Relaxed structures: P42/mnm TiO2(100) on Pnma SnS(100)

4 cells of TiO2(100) on 3 of SnS(100), with [010] along [001]; the film is strained by +0.5% and −3.5% in the plane and +2.1% along its normal. The learned potential PET-MAD placed the film on the substrate, for up to three pairs of terminations. DFT then relaxed up to 6 Å on each side of the interface, with the rest of the substrate held and the rest of the film rigid, and the same atoms of each slab alone.

The interface (64 O, 24 S, 24 Sn and 32 Ti atoms), relaxed in r2SCAN+rVV10:
144
Lattice="0 4.4259 0 -11.8867 0 0 0 0 53.76" pbc="T T F"
Sn -8.92 3.968 6.65
Sn -4.958 3.968 6.65
Sn -0.996 3.968 6.65
S -10.901 2.235 7.013
S -6.939 2.235 7.013
S -2.977 2.235 7.013
S -8.922 0.009 9.214
S -4.96 0.009 9.214
S -0.997 0.009 9.214
Sn -10.906 1.739 9.562
Sn -6.944 1.739 9.562
Sn -2.982 1.739 9.562
Sn -8.915 2.769 12.261
Sn -4.953 2.769 12.261
Sn -0.991 2.769 12.261
S -10.896 0.069 12.607
S -6.934 0.069 12.607
S -2.972 0.069 12.607
S -8.915 2.282 14.851
S -4.953 2.282 14.851
S -0.991 2.282 14.851
Sn -10.896 0.557 15.197
Sn -6.934 0.557 15.197
Sn -2.972 0.557 15.197
Sn -8.915 3.869 17.842
Sn -4.953 3.869 17.842
Sn -0.991 3.869 17.842
S -10.896 2.144 18.189
S -6.934 2.144 18.189
S -2.972 2.144 18.189
S -8.915 4.356 20.433
S -4.953 4.356 20.433
S -0.991 4.356 20.433
Sn -10.896 1.656 20.779
Sn -6.934 1.656 20.779
Sn -2.972 1.656 20.779
Sn -8.903 2.694 23.412
Sn -4.951 2.689 23.429
Sn -0.993 2.695 23.407
S -10.891 4.402 23.786
S -6.925 4.407 23.774
S -2.973 4.405 23.776
S -8.909 2.179 25.941
S -0.984 2.18 25.933
S -4.946 2.172 25.973
Sn -10.89 0.46 26.363
Sn -6.932 0.466 26.378
Sn -2.959 0.464 26.375
O -9.511 1.719 28.946
O -6.54 1.761 28.899
O -3.545 1.754 28.907
O -0.581 1.714 28.951
Ti -10.989 2.308 29.892
Ti -8.025 2.31 29.879
Ti -5.043 2.308 29.864
Ti -2.064 2.31 29.883
O -9.497 3.496 30.623
O -6.526 3.488 30.622
O -3.565 3.489 30.622
O -0.59 3.497 30.624
O -10.987 1.192 31.334
O -8.013 1.19 31.317
O -5.045 1.188 31.301
O -2.076 1.19 31.322
Ti -9.502 0.141 32.159
Ti -6.53 0.138 32.151
Ti -3.561 0.139 32.152
Ti -0.588 0.141 32.161
O -10.988 3.698 33.004
O -8.015 3.702 33.004
O -5.045 3.705 33.004
O -2.075 3.7 33.004
O -9.501 1.489 33.634
O -6.529 1.492 33.63
O -3.56 1.491 33.631
O -0.588 1.488 33.635
Ti -10.988 2.374 34.508
Ti -8.016 2.374 34.508
Ti -5.045 2.374 34.508
Ti -2.073 2.374 34.508
O -9.502 3.279 35.388
O -6.53 3.279 35.388
O -3.559 3.279 35.388
O -0.587 3.279 35.388
O -10.988 1.067 35.971
O -8.016 1.067 35.971
O -5.044 1.067 35.971
O -2.073 1.067 35.971
Ti -9.502 0.161 36.85
Ti -6.53 0.161 36.85
Ti -3.559 0.161 36.85
Ti -0.587 0.161 36.85
O -10.988 3.683 37.731
O -8.016 3.683 37.731
O -5.044 3.683 37.731
O -2.073 3.683 37.731
O -9.502 1.468 38.312
O -6.53 1.468 38.312
O -3.559 1.468 38.312
O -0.587 1.468 38.312
Ti -10.988 2.374 39.191
Ti -8.016 2.374 39.191
Ti -5.045 2.374 39.191
Ti -2.073 2.374 39.191
O -9.502 3.279 40.072
O -6.53 3.279 40.072
O -3.559 3.279 40.072
O -0.587 3.279 40.072
O -10.988 1.067 40.654
O -8.016 1.067 40.654
O -5.044 1.067 40.654
O -2.073 1.067 40.654
Ti -9.502 0.161 41.533
Ti -6.53 0.161 41.533
Ti -3.559 0.161 41.533
Ti -0.587 0.161 41.533
O -10.987 3.723 42.413
O -8.016 3.723 42.413
O -5.044 3.723 42.413
O -2.072 3.723 42.413
O -9.503 1.505 43.023
O -6.531 1.505 43.023
O -3.56 1.505 43.023
O -0.588 1.505 43.023
Ti -10.998 2.341 43.889
Ti -8.027 2.341 43.889
Ti -5.055 2.341 43.889
Ti -2.083 2.341 43.889
O -9.501 3.391 44.731
O -6.529 3.391 44.731
O -3.558 3.391 44.731
O -0.586 3.391 44.731
O -10.986 1.278 45.408
O -8.014 1.278 45.408
O -5.042 1.278 45.408
O -2.071 1.278 45.408
Ti -9.506 0.08 46.171
Ti -6.535 0.08 46.171
Ti -3.563 0.08 46.171
Ti -0.591 0.08 46.171
O -10.99 3.968 47.12
O -8.019 3.968 47.12
O -5.047 3.968 47.12
O -2.075 3.968 47.12

The strained slab of P42/mnm TiO2(100) alone (64 O and 32 Ti atoms), relaxed in r2SCAN+rVV10:
96
Lattice="0 4.4259 0 -11.8867 0 0 0 0 32" pbc="T T F"
O -9.503 1.704 6.901
O -6.531 1.703 6.901
O -3.559 1.704 6.901
O -0.588 1.703 6.901
Ti -10.989 2.244 7.848
Ti -8.017 2.244 7.847
Ti -5.045 2.244 7.847
Ti -2.074 2.244 7.847
O -9.502 3.435 8.617
O -6.531 3.435 8.616
O -3.559 3.436 8.617
O -0.588 3.436 8.616
O -10.989 1.134 9.3
O -8.017 1.134 9.3
O -5.045 1.134 9.3
O -2.074 1.134 9.3
Ti -9.506 0.085 10.128
Ti -6.534 0.085 10.129
Ti -3.563 0.086 10.128
Ti -0.591 0.085 10.129
O -10.989 3.659 10.996
O -8.018 3.659 10.996
O -5.046 3.659 10.996
O -2.074 3.659 10.996
O -9.503 1.448 11.616
O -6.531 1.448 11.616
O -3.559 1.448 11.617
O -0.588 1.448 11.616
Ti -10.989 2.327 12.487
Ti -8.017 2.327 12.487
Ti -5.045 2.327 12.487
Ti -2.074 2.327 12.487
O -9.503 3.232 13.368
O -6.531 3.232 13.368
O -3.559 3.232 13.368
O -0.588 3.232 13.368
O -10.988 1.02 13.95
O -8.017 1.02 13.95
O -5.045 1.02 13.95
O -2.073 1.02 13.95
Ti -9.503 0.114 14.829
Ti -6.531 0.114 14.829
Ti -3.559 0.114 14.829
Ti -0.588 0.114 14.829
O -10.989 3.636 15.71
O -8.017 3.636 15.71
O -5.045 3.636 15.71
O -2.074 3.636 15.71
O -9.503 1.421 16.292
O -6.531 1.421 16.292
O -3.559 1.421 16.292
O -0.588 1.421 16.292
Ti -10.989 2.327 17.171
Ti -8.017 2.327 17.171
Ti -5.045 2.327 17.171
Ti -2.074 2.327 17.171
O -9.503 3.232 18.051
O -6.531 3.232 18.051
O -3.559 3.232 18.051
O -0.588 3.232 18.051
O -10.988 1.02 18.633
O -8.017 1.02 18.633
O -5.045 1.02 18.633
O -2.073 1.02 18.633
Ti -9.503 0.114 19.512
Ti -6.531 0.114 19.512
Ti -3.559 0.114 19.512
Ti -0.588 0.114 19.512
O -10.988 3.676 20.392
O -8.016 3.676 20.392
O -5.045 3.676 20.392
O -2.073 3.676 20.392
O -9.504 1.458 21.002
O -6.532 1.458 21.002
O -3.56 1.458 21.002
O -0.589 1.458 21.002
Ti -10.999 2.294 21.869
Ti -8.027 2.294 21.869
Ti -5.056 2.294 21.869
Ti -2.084 2.294 21.869
O -9.502 3.344 22.71
O -6.53 3.344 22.71
O -3.559 3.344 22.71
O -0.587 3.344 22.71
O -10.986 1.231 23.388
O -8.015 1.231 23.388
O -5.043 1.231 23.388
O -2.071 1.231 23.388
Ti -9.507 0.033 24.151
Ti -6.535 0.033 24.151
Ti -3.564 0.033 24.151
Ti -0.592 0.033 24.151
O -10.991 3.921 25.1
O -8.019 3.921 25.1
O -5.048 3.921 25.1
O -2.076 3.921 25.1
